Relaxed structures from a DFT study of gaseous SiMe3(NH2); name: aminotrimethylsilane

They can include metastable forms and fragments. An ion may have rearranged or come apart. Learned potentials proposed many of the starting structures.

The cation of SiMe3(NH2) (3 C, 11 H, 1 N and 1 Si atoms, charge +1, doublet), relaxed in ωB97X-D3(BJ):
16
pbc="F F F"
Si 0.058 0.023 0.051
C 1.835 -0.318 -0.307
H 2.351 -0.754 0.562
H 2.333 0.637 -0.544
H 1.967 -0.982 -1.175
C -0.331 0.973 1.582
H 0.169 0.548 2.466
H -1.413 1.033 1.773
H 0.039 2.005 1.457
C -0.932 0.56 -1.45
H -2.007 0.65 -1.242
H -0.768 -0.088 -2.322
H -0.537 1.565 -1.683
N -0.73 -1.621 0.271
H -1.601 -1.767 0.787
H -0.434 -2.464 -0.226
